Relaxed crystal structures

Gd4Al4O11 (Pm), relaxed in r2SCAN+rVV10:
{"group": "Pm", "cell": {"a": 5.234, "b": 7.389, "c": 5.28, "beta": 90.18}, "sites": [["Gd", "1a", 0, 0, 0], ["Gd", "1a", 0.4858, 0, 0.5015], ["Gd", "1b", 0.4981, 0.5, 0.5714], ["Gd", "1b", 0.9861, 0.5, 0.0751], ["Al", "2c", 0.4935, 0.2512, 0.0369], ["Al", "2c", 0.9923, 0.2521, 0.5377], ["O", "1a", 0.563, 0, 0.0524], ["O", "1a", 0.9223, 0, 0.5491], ["O", "1b", 0.4229, 0.5, 0.0225], ["O", "2c", 0.2106, 0.2151, 0.2548], ["O", "2c", 0.2762, 0.2132, 0.753], ["O", "2c", 0.7109, 0.2888, 0.3205], ["O", "2c", 0.7762, 0.2859, 0.8205]]}

Sc7V9O24 (P1), relaxed in r2SCAN+rVV10:
{"group": "P1", "cell": {"a": 8.232, "b": 8.23, "c": 8.319, "alpha": 109.53, "beta": 109.74, "gamma": 108.72}, "sites": [["Sc", "1a", 0, 0, 0], ["Sc", "1a", 0.0375, 0.2137, 0.7521], ["Sc", "1a", 0.2468, 0.4637, 0.2869], ["Sc", "1a", 0.4895, 0.9974, 0.497], ["Sc", "1a", 0.5272, 0.7837, 0.8216], ["Sc", "1a", 0.7454, 0.9607, 0.2865], ["Sc", "1a", 0.8184, 0.5338, 0.7869], ["V", "1a", 0.0328, 0.7148, 0.258], ["V", "1a", 0.0666, 0.5023, 0.5703], ["V", "1a", 0.2807, 0.7491, 0.0357], ["V", "1a", 0.2816, 0.2473, 0.5342], ["V", "1a", 0.3201, 0.036, 0.7853], ["V", "1a", 0.5308, 0.2824, 0.3157], ["V", "1a", 0.569, 0.495, 0.0727], ["V", "1a", 0.7789, 0.2536, 0.0442], ["V", "1a", 0.7857, 0.7433, 0.5321], ["O", "1a", 0.0084, 0.2613, -0.0011], ["O", "1a", 0.0104, 0.4962, 0.3169], ["O", "1a", 0.0135, 0.2221, 0.4925], ["O", "1a", 0.0612, 0.9733, 0.7727], ["O", "1a", 0.0574, 0.4862, 0.8137], ["O", "1a", 0.0601, 0.7931, 0.0576], ["O", "1a", 0.2194, 0.9778, 0.4935], ["O", "1a", 0.2572, 0.2034, 0.2638], ["O", "1a", 0.2622, 0.7817, 0.7928], ["O", "1a", 0.289, 0.7132, 0.2706], ["O", "1a", 0.3277, 0.5146, 0.5737], ["O", "1a", 0.3308, 0.2894, 0.8146], ["O", "1a", 0.5009, 0.6936, 0.0256], ["O", "1a", 0.5118, 0.0189, 0.2582], ["O", "1a", 0.5129, 0.5192, 0.2903], ["O", "1a", 0.5481, 0.0193, 0.7671], ["O", "1a", 0.5481, 0.2884, 0.5794], ["O", "1a", 0.5503, 0.2345, 0.0797], ["O", "1a", 0.7374, 0.7407, 0.7543], ["O", "1a", 0.7461, 0.9781, 0.5484], ["O", "1a", 0.771, 0.4746, -0.003], ["O", "1a", 0.7911, 0.0248, 0.0828], ["O", "1a", 0.8154, 0.5068, 0.5178], ["O", "1a", 0.8264, 0.7496, 0.3102]]}

Zn3Mn9O16 (P-4m2), relaxed in r2SCAN+rVV10:
{"group": "P-4m2", "cell": {"a": 5.697, "c": 9.255}, "sites": [["Zn", "1a", 0, 0, 0], ["Zn", "2g", 0, 0.5, 0.2493], ["Mn", "1c", 0.5, 0.5, 0.5], ["Mn", "4j", 0.2492, 0, 0.3728], ["Mn", "4k", 0.2497, 0.5, 0.8762], ["O", "4j", 0.227, 0, 0.6203], ["O", "4j", 0.2738, 0, 0.1285], ["O", "4k", 0.2236, 0.5, 0.6339], ["O", "4k", 0.2741, 0.5, 0.1201]]}

Lu3AlO6 (Cmc21), relaxed in r2SCAN+rVV10:
{"group": "Cmc2_1", "cell": {"a": 8.614, "b": 10.766, "c": 5.257}, "sites": [["Lu", "4a", 0, 0.1025, 0], ["Lu", "8b", 0.1918, 0.3948, 0.0488], ["Al", "4a", 0, 0.305, 0.5817], ["O", "4a", 0, 0.2847, 0.2496], ["O", "4a", 0, 0.4578, 0.7095], ["O", "8b", 0.1558, 0.2369, 0.7513], ["O", "8b", 0.1609, 0.0179, 0.2749]]}

Lu3AlO6 (P21/m), relaxed in r2SCAN+rVV10:
{"group": "P2_1/m", "cell": {"a": 6.56, "b": 5.634, "c": 6.891, "beta": 105.05}, "sites": [["Lu", "2e", 0.0947, 0.25, 0.2708], ["Lu", "2e", 0.6248, 0.25, 0.9001], ["Lu", "2e", 0.6283, 0.25, 0.4145], ["Al", "2e", 0.1336, 0.25, 0.7846], ["O", "2e", 0.9732, 0.25, 0.9506], ["O", "2e", 0.9808, 0.25, 0.5364], ["O", "4f", 0.3061, 0.002, 0.8313], ["O", "4f", 0.3463, 0.0077, 0.3303]]}
